Relaxed point defects in ZnTeO4 (P2/c)

Each is one defect in a periodic cell, named by the atoms that it adds and removes. Nearby atoms may have rearranged, and its site needn't be the most stable one. Unless it was free, the lattice is the bulk crystal's, which may come from another functional.

One interstitial Te atom (O64Te17Zn16, charge +6), loosely relaxed in r2SCAN:
97
Lattice="9.7827 0 -5.0001 0 11.3211 0 -0.759 5.6606 10.0561" pbc="T T T"
Te 7.326 9.544 -3.657
O 8.446 5.06 -3.017
O 8.321 2.351 -2.842
O 8.265 7.953 -2.843
O 8.481 10.721 -2.833
O 6.12 3.519 -2.314
O 5.918 6.342 -2.137
O 6.161 9.095 -2.146
O 5.992 0.735 -2.043
Te 7.078 2.084 -1.451
Zn 9.493 4.813 -1.296
Zn 4.632 4.882 -1.345
Te 7.121 7.482 -1.338
Zn 4.724 10.459 -1.264
Te 2.431 1.917 -1.225
Te 2.445 7.647 -1.196
O 3.577 6.395 -0.457
O 3.634 12.029 -0.471
O 8.211 6.284 -0.449
O 3.404 3.438 -0.322
O 7.982 3.475 -0.348
O 8.081 8.966 -0.282
O 3.432 9.118 -0.256
O 8.153 12.127 -0.328
O 5.915 7.806 0.259
O 1.286 7.963 0.333
O 6.016 2.097 0.375
O 1.336 2.27 0.356
O 1.081 5.022 0.443
O 5.675 4.95 0.425
O 5.98 10.61 0.55
O 1.168 10.687 0.563
Te 2.249 3.848 1.232
Te 6.956 3.976 1.247
Zn -0.077 6.581 1.219
Te 7.099 12.025 1.246
Zn -0.042 0.935 1.301
Zn 4.514 6.536 1.308
Te 6.964 9.026 1.259
Te 2.252 9.4 1.304
Zn 4.02 12.225 1.371
O 8.06 10.559 1.981
O 3.399 5.014 2.075
O 8.208 4.966 2.097
O 3.48 10.549 2.121
O 3.213 7.896 2.212
O 7.972 13.49 2.161
O 3.237 2.381 2.261
O 7.992 7.789 2.258
O 5.84 12.125 2.721
O 1.099 3.478 2.79
O 5.914 3.47 2.839
O 5.844 8.979 2.795
O 0.869 6.343 2.943
O 1.133 9.041 2.854
O 5.676 6.291 2.975
O 0.876 12.092 3.046
Te 2.065 7.478 3.748
Zn -0.167 10.366 3.708
Zn 4.389 4.791 3.81
Te 2.04 13.348 3.758
Te 6.781 7.481 3.858
Zn 4.253 10.29 3.864
Te 6.823 13.413 3.941
O 3.175 12.082 4.531
O 7.892 12.06 4.548
O 3.236 6.317 4.557
O 7.973 6.343 4.663
O 3.019 8.97 4.735
O 7.737 9.102 4.66
O 3.004 14.787 4.74
O 7.772 14.839 4.819
O 0.932 7.797 5.33
O 5.625 7.962 5.345
O 0.87 13.66 5.302
O 5.571 13.669 5.329
O 5.411 10.72 5.351
O 0.696 4.983 5.451
O 5.452 5.047 5.519
O 0.641 10.407 5.464
Zn -0.39 6.502 6.243
Te 6.58 9.541 6.17
Zn 4.228 12.269 6.203
Zn 4.191 6.549 6.277
Te 1.872 9.248 6.269
Zn 1.031 12.035 6.299
Te 1.856 15.155 6.299
O 2.855 10.673 6.966
O 3.047 16.317 7.075
O 2.739 13.545 7.194
O 2.852 7.89 7.275
O 0.71 9.045 7.839
O 0.743 14.8 7.897
O 0.563 6.352 8.021
O 0.483 12.097 8.101
Zn -0.57 10.445 8.782
Zn -0.545 16.18 8.874

One interstitial Te atom (O64Te17Zn16, charge +4), loosely relaxed in r2SCAN:
97
Lattice="9.7827 0 -5.0001 0 11.3211 0 -0.759 5.6606 10.0561" pbc="T T T"
Zn 9.639 0.868 -3.792
O 8.427 4.902 -3.099
O 8.396 10.713 -2.973
O 8.206 2.177 -2.821
O 8.249 8.077 -2.755
O 6.061 9.185 -2.239
O 5.863 0.73 -2.059
O 6.338 3.556 -2.066
O 6.328 6.335 -1.889
Te 7.129 1.726 -1.198
Te 7.786 5.039 -1.189
Te 2.445 7.53 -1.199
Te 7.102 7.981 -1.201
Zn 4.696 10.489 -1.195
Zn 4.568 4.698 -1.103
O 3.677 6.374 -0.396
O 8.341 6.795 -0.388
O 8.276 11.869 -0.404
O 3.53 11.978 -0.427
O 3.406 3.335 -0.262
O 3.383 9.073 -0.295
O 8.049 9.323 -0.236
O 8.158 3.054 -0.122
O 1.266 2.206 0.29
O 6.097 4.833 0.266
O 5.953 8.045 0.326
O 5.949 2.145 0.363
O 1.309 7.911 0.351
O 1.02 10.63 0.424
O 1.104 4.924 0.508
O 5.752 10.696 0.529
Te 2.227 3.653 1.243
Zn -0.004 6.565 1.236
Te 2.225 9.5 1.225
Zn 4.461 6.717 1.339
Zn 4.55 12.207 1.318
Te 6.965 3.523 1.387
Te 6.905 9.531 1.372
O 8.101 4.843 2.008
O 3.316 4.92 2.105
O 3.36 10.681 2.062
O 7.872 7.92 2.18
O 3.171 8.022 2.235
O 8.106 10.653 2.186
O 3.181 13.527 2.232
O 7.889 13.428 2.347
O 1.073 3.366 2.812
O 1.083 9.209 2.826
O 5.576 6.299 2.87
O 5.755 9.042 2.871
O 5.751 14.628 2.852
O 0.83 6.568 3.004
O 0.858 12.026 2.966
O 5.595 11.936 3.054
Zn 4.524 4.711 3.686
Te 6.743 7.484 3.701
Zn 1.582 4.996 3.812
Te 2.023 7.793 3.788
Zn 4.36 10.447 3.783
Zn -0.255 10.502 3.754
Te 2.033 13.165 3.803
Zn 9.078 16.054 3.754
Te 6.728 13.107 3.903
O 7.857 6.274 4.522
O 3.049 6.384 4.486
O 3.226 12.019 4.598
O 7.7 8.972 4.707
O 7.909 11.952 4.707
O 7.668 14.7 4.722
O 2.928 14.781 4.706
O 3.027 9.144 4.778
O 5.544 7.805 5.284
O 5.337 4.973 5.439
O 0.904 8.001 5.369
O 0.936 13.495 5.405
O 5.578 13.543 5.431
O 0.68 4.884 5.542
O 5.366 10.552 5.532
O 0.752 10.668 5.537
Zn 4.091 6.463 6.236
Te 6.505 9.257 6.175
Te 6.546 15.153 6.243
Zn -0.393 6.567 6.3
Zn -0.452 12.148 6.337
Zn 4.214 12.141 6.33
Te 1.87 9.465 6.363
Te 1.843 14.996 6.376
O 2.975 16.263 7.099
O 2.826 7.917 7.245
O 3.079 10.632 7.165
O 2.857 13.522 7.301
O 0.736 9.067 7.908
O 0.703 14.661 7.9
O 0.491 6.323 7.997
O 0.565 11.956 8.084
Te 1.658 7.509 8.786
Zn -0.657 10.405 8.865

One interstitial Te atom (O64Te17Zn16, charge +5, atomic moments summing to 0.9 μB), loosely relaxed in r2SCAN:
97
Lattice="9.7827 0 -5.0001 0 11.3211 0 -0.759 5.6606 10.0561" pbc="T T T"
Zn 9.66 0.857 -3.792
O 8.401 4.868 -2.976
O 8.396 10.712 -2.961
O 8.181 2.174 -2.841
O 8.255 8.055 -2.767
O 6.083 9.195 -2.237
O 5.858 0.724 -2.063
O 6.283 3.572 -2.095
O 6.232 6.37 -1.916
Te 7.137 1.707 -1.228
Te 7.521 5.001 -1.218
Te 2.435 7.562 -1.184
Te 7.123 7.979 -1.218
Zn 4.693 10.474 -1.188
Zn 4.39 4.737 -1.09
O 3.654 6.403 -0.363
O 8.306 6.653 -0.434
O 8.328 11.944 -0.387
O 3.552 11.98 -0.421
O 3.387 9.086 -0.283
O 8.162 3.244 -0.245
O 3.407 3.316 -0.232
O 8.114 9.269 -0.235
O 6.06 4.831 0.24
O 1.265 2.195 0.296
O 5.984 8.041 0.31
O 6.024 2.158 0.357
O 1.308 7.931 0.364
O 1.033 10.641 0.431
O 1.075 4.905 0.535
O 5.806 10.702 0.505
Zn 0.01 6.576 1.243
Te 2.233 9.512 1.241
Te 2.213 3.64 1.265
Zn 4.561 12.204 1.319
Te 6.984 3.533 1.417
Zn 4.445 6.733 1.362
Te 6.932 9.523 1.368
O 8.087 4.874 2.015
O 3.307 4.915 2.108
O 3.385 10.686 2.064
O 7.896 7.907 2.167
O 3.185 8.035 2.245
O 8.128 10.652 2.18
O 3.178 13.522 2.243
O 7.924 13.44 2.334
O 1.062 3.353 2.829
O 1.096 9.215 2.835
O 5.752 14.625 2.841
O 5.59 6.281 2.851
O 5.778 9.034 2.859
O 0.836 6.579 3
O 5.615 11.936 3.043
O 0.861 12.019 2.97
Zn 4.506 4.707 3.687
Te 6.757 7.466 3.68
Zn 1.539 4.997 3.81
Te 2.034 7.786 3.788
Zn 4.363 10.448 3.784
Zn -0.239 10.502 3.759
Te 2.03 13.162 3.812
Zn 9.099 16.069 3.759
Te 6.742 13.099 3.91
O 7.86 6.266 4.529
O 3.052 6.372 4.484
O 3.225 12.011 4.602
O 7.725 8.972 4.706
O 7.906 11.936 4.73
O 7.678 14.697 4.716
O 2.927 14.773 4.714
O 3.031 9.133 4.787
O 5.544 7.806 5.257
O 5.344 4.979 5.43
O 0.897 7.985 5.365
O 0.929 13.497 5.416
O 5.582 13.549 5.422
O 5.395 10.573 5.521
O 0.752 10.656 5.539
O 0.684 4.886 5.552
Te 6.504 9.246 6.134
Zn 4.077 6.449 6.229
Te 6.549 15.16 6.234
Zn -0.357 6.548 6.273
Zn 4.186 12.17 6.326
Te 1.867 9.446 6.361
Zn -0.398 12.134 6.368
Te 1.849 14.999 6.378
O 3.073 10.632 7.143
O 2.985 16.26 7.106
O 2.826 7.909 7.251
O 2.852 13.529 7.314
O 0.748 9.069 7.922
O 0.7 14.676 7.904
O 0.493 6.32 8
O 0.575 11.96 8.116
Te 1.661 7.498 8.795
Zn -0.64 10.398 8.865

O in place of one Zn atom (O65Te16Zn15, charge +2), loosely relaxed in r2SCAN:
96
Lattice="9.7827 0 -5.0001 0 11.3211 0 -0.759 5.6606 10.0561" pbc="T T T"
Te 7.355 3.718 -3.733
Zn 9.683 6.475 -3.739
O 9.686 11.37 -3.737
O 8.502 4.953 -2.951
O 8.767 10.598 -3.006
O 8.277 2.251 -2.795
O 8.313 7.946 -2.848
O 6.164 3.411 -2.182
O 6.258 9.142 -2.229
O 6.029 0.675 -2.042
O 5.995 6.41 -2.039
Te 7.165 1.914 -1.262
Te 2.423 1.914 -1.217
Zn 4.793 4.75 -1.242
Te 2.42 7.604 -1.233
Te 7.165 7.597 -1.239
Zn 4.793 10.508 -1.241
O 8.329 6.396 -0.464
O 3.591 6.411 -0.441
O 3.56 11.998 -0.435
O 8.325 12.029 -0.437
O 3.42 3.414 -0.293
O 8.099 3.424 -0.298
O 8.122 9.128 -0.327
O 3.337 9.147 -0.25
O 6.006 2.24 0.312
O 1.309 2.255 0.316
O 6.005 7.952 0.291
O 1.274 7.947 0.372
O 1.087 4.958 0.475
O 5.776 4.971 0.451
O 0.834 10.597 0.53
O 5.782 10.644 0.474
Te 6.929 3.751 1.232
Te 2.232 3.721 1.258
Zn 4.585 6.494 1.252
Zn 9.304 6.581 1.276
Te 6.955 9.452 1.258
Zn 4.578 12.231 1.254
Te 2.305 9.308 1.375
O 8.078 4.993 1.989
O 3.387 4.938 2.059
O 3.366 10.624 2.083
O 8.116 10.643 2.07
O 7.881 7.935 2.189
O 3.215 13.554 2.238
O 7.93 13.582 2.194
O 3.222 7.865 2.281
O 5.823 3.395 2.82
O 5.788 9.095 2.819
O 1.115 3.376 2.862
O 1.109 9.054 2.877
O 0.905 6.351 3.01
O 5.556 6.372 2.953
O 5.605 11.991 2.951
O 1.027 11.897 3.16
Te 6.78 13.181 3.721
Zn 9.048 16.151 3.659
Zn -0.282 4.75 3.776
Zn 4.394 4.788 3.766
Te 6.721 7.588 3.756
Zn 9.108 10.407 3.807
Zn 4.438 10.455 3.818
Te 2.104 13.247 3.822
Te 2.049 7.518 3.862
Zn -0.214 10.486 3.921
O 7.798 6.238 4.42
O 3.227 6.327 4.624
O 3.274 12.035 4.618
O 7.924 12.011 4.57
O 7.715 9.033 4.722
O 7.729 14.715 4.7
O 3.011 9.057 4.757
O 3.043 14.755 4.759
O 5.611 7.891 5.339
O 5.607 13.523 5.297
O 0.897 7.92 5.383
O 0.945 13.595 5.392
O 0.715 4.983 5.509
O 5.47 4.962 5.496
O 5.446 10.598 5.52
O 0.755 10.654 5.589
Te 6.529 14.963 6.197
Zn 4.253 6.567 6.321
Te 1.901 9.403 6.343
Zn -0.474 12.244 6.308
Zn 4.235 12.155 6.321
Te 1.875 15.112 6.317
O 3.049 10.631 7.124
O 3.051 16.305 7.1
O 2.824 7.899 7.266
O 2.822 13.617 7.291
O 0.731 9.084 7.875
O 0.711 14.788 7.906
O 0.506 6.368 8.021
O 0.502 12.057 8.045

O in place of one Zn atom (O65Te16Zn15, charge -2), loosely relaxed in r2SCAN:
96
Lattice="9.7827 0 -5.0001 0 11.3211 0 -0.759 5.6606 10.0561" pbc="T T T"
Zn 9.684 6.527 -3.754
Te 7.324 3.754 -3.729
O 8.484 4.983 -2.957
O 8.391 10.554 -2.917
O 8.222 2.315 -2.764
O 8.247 7.842 -2.8
O 6.127 3.443 -2.159
O 6.131 9.008 -2.171
O 5.962 0.705 -2.015
O 5.971 6.319 -2.011
Zn 9.368 10.389 -1.258
Te 7.121 1.927 -1.241
Zn 4.788 4.761 -1.247
Te 7.126 7.535 -1.235
Zn 4.79 10.43 -1.242
O 3.602 6.329 -0.48
O 3.618 12.041 -0.485
O 8.305 12.054 -0.455
O 8.296 6.347 -0.431
O 3.463 3.446 -0.35
O 8.098 3.435 -0.279
O 3.459 9.011 -0.313
O 8.079 9.055 -0.29
O 1.323 2.368 0.16
O 1.324 7.846 0.305
O 5.998 7.883 0.341
O 6.009 2.247 0.35
O 1.106 4.998 0.441
O 1.196 10.57 0.413
O 5.817 4.966 0.498
O 5.807 10.608 0.479
Te 2.249 3.747 1.202
Te 2.284 9.391 1.236
Te 6.973 3.765 1.288
Zn 4.584 6.517 1.251
Zn 9.3 6.53 1.284
Te 6.946 9.395 1.293
Zn 4.584 12.195 1.258
Zn 9.308 12.199 1.263
O 0.394 12.286 1.901
O 3.405 4.944 2.033
O 3.459 10.58 2.049
O 8.137 4.951 2.101
O 8.123 10.606 2.056
O 3.215 2.243 2.159
O 3.214 7.881 2.202
O 7.902 7.904 2.218
O 7.915 13.566 2.226
O 1.135 3.425 2.799
O 5.818 3.417 2.85
O 1.113 9.051 2.804
O 5.806 9.073 2.849
O 0.899 6.35 2.976
O 5.556 6.383 2.983
O 1.015 11.838 3.01
O 5.62 12.025 2.977
Zn -0.276 4.763 3.748
Zn 4.414 4.817 3.759
Te 6.758 7.541 3.813
Te 2.055 7.564 3.757
Zn 4.442 10.44 3.782
Zn 9.108 10.415 3.799
Te 6.771 13.227 3.789
Te 2.15 13.281 3.822
Zn 9.064 16.257 3.926
O 7.849 6.34 4.6
O 3.205 6.366 4.573
O 3.3 12.033 4.585
O 7.922 12.014 4.574
O 3.016 9.083 4.692
O 7.682 9.09 4.737
O 3.036 14.773 4.748
O 7.701 14.717 4.752
O 0.906 7.924 5.31
O 5.586 7.916 5.357
O 0.714 10.643 5.412
O 5.606 13.543 5.351
O 0.917 13.605 5.39
O 5.359 4.92 5.509
O 0.719 4.982 5.484
O 5.419 10.62 5.515
Te 1.865 9.445 6.246
Zn 4.247 6.541 6.29
Zn 4.244 12.182 6.32
Te 1.849 15.096 6.324
Te 6.532 15.052 6.311
O 3.018 10.641 7.054
O 3.026 16.298 7.096
O 2.834 7.921 7.181
O 2.83 13.566 7.236
O 0.74 9.109 7.795
O 0.739 14.748 7.894
O 0.544 6.384 7.978
O 0.523 12.013 7.983
Te 1.713 7.593 8.759
Te 1.688 13.208 8.795

O in place of one Zn atom (O65Te16Zn15, charge +1, atomic moments summing to 0.9 μB), loosely relaxed in r2SCAN:
96
Lattice="9.7827 0 -5.0001 0 11.3211 0 -0.759 5.6606 10.0561" pbc="T T T"
Te 7.36 3.715 -3.738
Zn 9.686 6.474 -3.74
O 9.685 11.347 -3.738
O 8.504 4.95 -2.955
O 8.751 10.565 -3.004
O 8.311 7.941 -2.851
O 8.279 2.245 -2.8
O 6.172 3.411 -2.185
O 6.265 9.151 -2.23
O 6.023 0.677 -2.044
O 5.998 6.415 -2.036
Te 7.166 1.912 -1.266
Te 2.42 1.913 -1.208
Zn 4.794 4.756 -1.24
Te 2.42 7.599 -1.234
Te 7.168 7.6 -1.243
Zn 4.792 10.503 -1.24
O 8.329 6.4 -0.467
O 3.591 6.413 -0.446
O 3.562 11.997 -0.434
O 8.313 12.027 -0.439
O 3.42 3.411 -0.291
O 8.102 3.418 -0.302
O 8.117 9.125 -0.321
O 3.327 9.149 -0.246
O 1.305 2.247 0.323
O 6.006 2.24 0.308
O 6.002 7.956 0.285
O 1.278 7.942 0.373
O 1.089 4.951 0.476
O 5.782 4.968 0.454
O 0.843 10.564 0.525
O 5.78 10.642 0.475
Te 6.933 3.752 1.231
Zn 4.589 6.494 1.243
Te 2.231 3.714 1.26
Zn 9.3 6.574 1.279
Te 6.951 9.449 1.262
Zn 4.581 12.229 1.256
Te 2.292 9.322 1.381
O 8.084 4.982 1.984
O 3.387 4.935 2.055
O 3.365 10.628 2.088
O 8.113 10.64 2.068
O 7.876 7.931 2.185
O 3.219 13.553 2.237
O 7.928 13.578 2.19
O 3.213 7.874 2.279
O 5.822 3.398 2.819
O 5.785 9.097 2.821
O 1.122 3.382 2.866
O 1.103 9.058 2.885
O 0.904 6.355 3.011
O 5.53 6.388 2.961
O 5.611 11.993 2.952
O 1.019 11.909 3.174
Te 6.783 13.188 3.719
Zn 9.055 16.153 3.659
Zn -0.282 4.751 3.777
Zn 4.396 4.797 3.762
Te 6.716 7.58 3.755
Zn 9.111 10.41 3.805
Zn 4.435 10.462 3.821
Te 2.108 13.239 3.823
Te 2.047 7.529 3.857
Zn -0.225 10.492 3.922
O 7.804 6.247 4.409
O 3.217 6.332 4.625
O 7.925 12.015 4.57
O 3.298 12.051 4.615
O 7.711 9.037 4.715
O 7.73 14.719 4.693
O 3.011 9.058 4.761
O 3.045 14.758 4.76
O 5.609 7.891 5.341
O 5.619 13.535 5.297
O 0.901 7.917 5.386
O 0.95 13.594 5.394
O 0.718 4.979 5.511
O 5.469 4.966 5.492
O 5.449 10.597 5.523
O 0.747 10.643 5.597
Te 6.541 14.981 6.198
Zn 4.248 6.566 6.319
Te 1.898 9.412 6.346
Zn -0.469 12.237 6.301
Zn 4.236 12.157 6.329
Te 1.879 15.108 6.317
O 3.052 10.628 7.121
O 3.052 16.303 7.101
O 2.821 7.9 7.27
O 2.828 13.617 7.292
O 0.732 9.079 7.881
O 0.717 14.788 7.904
O 0.513 6.369 8.021
O 0.499 12.061 8.049

O in place of one Zn atom (O65Te16Zn15, charge -1, atomic moments summing to 0.9 μB), loosely relaxed in r2SCAN:
96
Lattice="9.7827 0 -5.0001 0 11.3211 0 -0.759 5.6606 10.0561" pbc="T T T"
Te 7.322 3.745 -3.731
Zn 9.673 6.529 -3.749
O 8.486 4.968 -2.959
O 8.409 10.544 -2.901
O 8.23 2.307 -2.754
O 8.247 7.84 -2.796
O 6.139 3.435 -2.164
O 6.137 9.01 -2.17
O 5.968 0.702 -2.013
O 5.966 6.319 -2.02
Zn 4.793 4.767 -1.259
Te 7.124 1.921 -1.234
Zn 9.482 4.772 -1.241
Te 7.118 7.53 -1.235
Zn 9.358 10.336 -1.233
Zn 4.798 10.429 -1.245
O 3.594 6.332 -0.49
O 3.624 12.042 -0.483
O 8.321 12.048 -0.462
O 3.469 3.447 -0.357
O 8.289 6.343 -0.428
O 8.1 3.426 -0.272
O 3.444 9.02 -0.318
O 8.074 9.036 -0.281
O 1.339 2.357 0.176
O 1.318 7.86 0.299
O 5.99 7.877 0.339
O 6.01 2.242 0.352
O 1.098 4.993 0.444
O 1.195 10.587 0.424
O 5.813 4.959 0.495
O 5.804 10.597 0.481
Te 2.265 3.76 1.178
Zn 4.59 6.52 1.24
Te 2.279 9.39 1.235
Te 6.971 3.761 1.293
Zn 9.289 6.526 1.292
Te 6.942 9.387 1.294
Zn 4.608 12.174 1.253
Zn 9.297 12.187 1.265
O 0.398 12.338 1.92
O 3.411 4.941 2.032
O 8.134 4.948 2.105
O 3.433 10.594 2.059
O 8.115 10.602 2.055
O 3.214 2.235 2.165
O 3.211 7.884 2.194
O 7.899 7.903 2.223
O 7.91 13.561 2.229
O 1.156 3.417 2.812
O 1.112 9.052 2.803
O 5.814 3.416 2.852
O 5.807 9.067 2.852
O 0.899 6.345 2.978
O 5.563 6.387 2.978
O 0.958 11.926 3.048
O 5.608 12.026 2.99
Zn 4.448 4.84 3.757
Te 6.762 7.54 3.817
Te 2.055 7.563 3.757
Zn 4.444 10.427 3.776
Zn 9.096 10.419 3.795
Te 6.767 13.228 3.794
Te 2.184 13.349 3.812
Zn 9.057 16.26 3.933
O 7.856 6.348 4.611
O 3.209 6.368 4.568
O 3.252 12.049 4.557
O 7.92 12.014 4.576
O 3.013 9.084 4.689
O 7.686 9.088 4.744
O 3.063 14.798 4.747
O 7.701 14.716 4.758
O 0.908 7.917 5.313
O 0.947 13.593 5.321
O 5.591 7.915 5.365
O 0.704 10.629 5.417
O 5.602 13.544 5.354
O 5.374 4.928 5.52
O 0.719 4.962 5.486
O 5.414 10.614 5.513
Te 1.865 9.437 6.24
Zn 4.252 6.542 6.291
Zn 4.243 12.176 6.303
Te 1.859 15.094 6.327
Te 6.54 15.051 6.319
O 3.013 10.641 7.039
O 3.027 16.297 7.094
O 2.836 7.922 7.182
O 2.826 13.567 7.217
O 0.748 9.104 7.799
O 0.729 14.738 7.866
O 0.545 6.384 7.982
O 0.519 12.017 7.978
Te 1.719 7.587 8.757
Te 1.682 13.212 8.786

O in place of one Te atom (O65Te15Zn16, charge -2), loosely relaxed in r2SCAN:
96
Lattice="9.7827 0 -5.0001 0 11.3211 0 -0.759 5.6606 10.0561" pbc="T T T"
Zn 9.627 6.616 -3.685
O 8.552 4.935 -2.998
O 8.493 10.628 -2.98
O 8.268 2.229 -2.83
O 8.291 7.916 -2.8
O 6.208 3.421 -2.194
O 6.199 9.071 -2.19
O 5.973 0.712 -2.04
O 5.982 6.345 -2.028
Te 7.142 1.906 -1.242
Zn 4.704 4.664 -1.236
Te 2.443 7.563 -1.241
Te 7.139 7.553 -1.242
Zn 4.753 10.499 -1.215
Te 2.405 1.948 -1.119
O 3.516 3.321 -0.467
O 8.302 6.35 -0.454
O 3.622 6.364 -0.461
O 3.566 11.959 -0.436
O 8.308 12.03 -0.447
O 8.086 3.421 -0.29
O 3.403 9.057 -0.292
O 8.086 9.072 -0.294
O 1.15 2.211 0.192
O 6.02 2.228 0.344
O 1.299 7.9 0.323
O 5.993 7.915 0.316
O 5.747 4.935 0.51
O 1.084 10.59 0.458
O 5.791 10.63 0.495
O 1.41 5.128 0.58
Zn 0.032 0.998 1.205
Zn 4.659 6.607 1.204
Te 6.944 3.744 1.281
O 2.258 4.373 1.273
Te 2.253 9.416 1.261
Te 6.949 9.432 1.277
Zn 4.469 12.319 1.312
O 3.141 5.121 1.967
O 8.104 4.956 2.059
O 3.42 10.593 2.059
O 8.123 10.616 2.071
O 3.203 7.901 2.193
O 7.878 7.886 2.204
O 7.922 13.562 2.237
O 3.352 13.529 2.336
O 1.099 9.058 2.811
O 5.793 9.058 2.833
O 5.826 14.737 2.862
O 1 3.33 2.997
O 5.538 6.337 2.968
O 0.884 6.365 2.98
O 0.93 11.962 2.958
O 5.672 11.987 3.003
Te 2.098 13.266 3.647
Zn -0.252 10.494 3.732
Zn -0.202 4.673 3.755
Zn 4.371 4.674 3.774
Te 6.725 7.541 3.765
Te 2.063 7.568 3.761
Zn 4.35 10.536 3.814
Te 6.798 13.202 3.81
O 3.218 6.325 4.51
O 7.852 6.325 4.57
O 3.164 12.021 4.618
O 7.989 11.997 4.608
O 3.004 9.055 4.703
O 7.71 9.078 4.708
O 7.739 14.715 4.741
O 3.058 14.751 4.754
O 0.895 7.891 5.292
O 5.607 7.904 5.337
O 0.968 13.526 5.408
O 5.646 13.542 5.369
O 0.72 4.944 5.519
O 5.404 4.954 5.497
O 0.705 10.576 5.489
O 5.43 10.618 5.51
Zn -0.427 6.522 6.265
Zn 4.141 6.521 6.301
Te 1.865 9.374 6.305
Te 6.588 9.406 6.289
Zn -0.398 12.182 6.268
Zn 4.174 12.179 6.309
Te 1.883 15.035 6.267
Te 6.575 15.091 6.292
O 3.029 10.602 7.054
O 3.041 16.237 7.086
O 2.767 7.864 7.167
O 2.843 13.55 7.28
O 0.692 9.1 7.829
O 0.746 14.715 7.872
O 0.575 6.367 7.96
O 0.525 11.982 8.068
Zn -0.634 10.344 8.795
Zn -0.604 16.2 8.757

O in place of one Te atom (O65Te15Zn16, charge -4), loosely relaxed in r2SCAN:
96
Lattice="9.7827 0 -5.0001 0 11.3211 0 -0.759 5.6606 10.0561" pbc="T T T"
O 8.516 4.924 -2.976
O 8.469 10.624 -2.981
O 8.246 2.198 -2.842
O 8.284 7.896 -2.812
O 6.201 3.408 -2.192
O 6.192 9.067 -2.186
O 5.967 0.697 -2.032
O 5.997 6.335 -2.047
Te 7.142 1.895 -1.243
Zn 4.685 4.66 -1.232
Te 7.144 7.544 -1.241
Te 2.45 7.564 -1.232
Zn 4.756 10.48 -1.204
Te 2.446 1.946 -1.13
O 3.635 3.22 -0.544
O 3.683 6.395 -0.52
O 8.317 12.019 -0.452
O 8.291 6.335 -0.437
O 3.544 11.905 -0.419
O 8.086 3.407 -0.291
O 3.418 9.063 -0.277
O 8.101 9.067 -0.298
O 1.175 2.227 0.169
O 1.303 7.945 0.317
O 6.002 7.896 0.327
O 6.039 2.199 0.356
O 5.774 4.927 0.493
O 1.389 5.308 0.484
O 1.076 10.611 0.466
O 5.822 10.624 0.494
Zn 0.058 1.042 1.219
Zn 4.596 6.528 1.228
Te 6.954 3.742 1.284
O 2.243 4.505 1.272
Zn -0.082 6.52 1.288
Te 2.255 9.44 1.259
Te 6.972 9.421 1.283
Zn 4.446 12.368 1.3
O 3.142 5.304 2.031
O 8.113 4.955 2.07
O 3.432 10.613 2.052
O 8.152 10.588 2.115
O 3.201 7.945 2.203
O 7.899 7.877 2.212
O 7.924 13.559 2.235
O 3.329 13.548 2.355
O 1.092 9.062 2.797
O 5.811 9.062 2.835
O 5.819 3.413 2.851
O 0.955 11.905 2.939
O 5.558 6.341 2.974
O 0.827 6.389 3.036
O 5.658 11.986 2.983
O 0.868 3.22 3.067
Zn 4.252 4.679 3.672
Zn -0.25 10.477 3.721
Te 2.056 13.265 3.651
Zn -0.184 4.659 3.754
Te 6.737 7.537 3.772
Te 2.057 7.561 3.754
Zn 4.341 10.551 3.809
Te 6.788 13.194 3.803
O 3.214 6.354 4.542
O 7.866 6.328 4.592
O 3.151 12.029 4.62
O 7.971 12.001 4.602
O 2.995 9.073 4.676
O 7.713 9.075 4.723
O 7.722 14.722 4.737
O 3.019 14.755 4.762
O 0.88 7.907 5.279
O 5.601 7.901 5.334
O 5.627 13.535 5.362
O 0.714 4.936 5.54
O 5.378 4.927 5.456
O 0.701 10.57 5.485
O 5.419 10.615 5.503
O 0.968 13.498 5.483
Zn -0.41 6.528 6.266
Zn 4.16 6.505 6.294
Te 1.872 9.363 6.284
Te 6.574 9.4 6.29
Zn -0.416 12.165 6.281
Zn 4.157 12.19 6.306
Te 1.873 15.022 6.293
Te 6.557 15.083 6.283
O 3.034 10.596 7.036
O 2.77 7.834 7.096
O 3.046 16.23 7.09
O 2.863 13.568 7.295
O 0.725 9.097 7.818
O 0.752 14.735 7.903
O 0.586 6.372 7.959
O 0.531 12.016 8.04
Zn -0.6 16.213 8.769
Zn -0.512 10.348 8.901
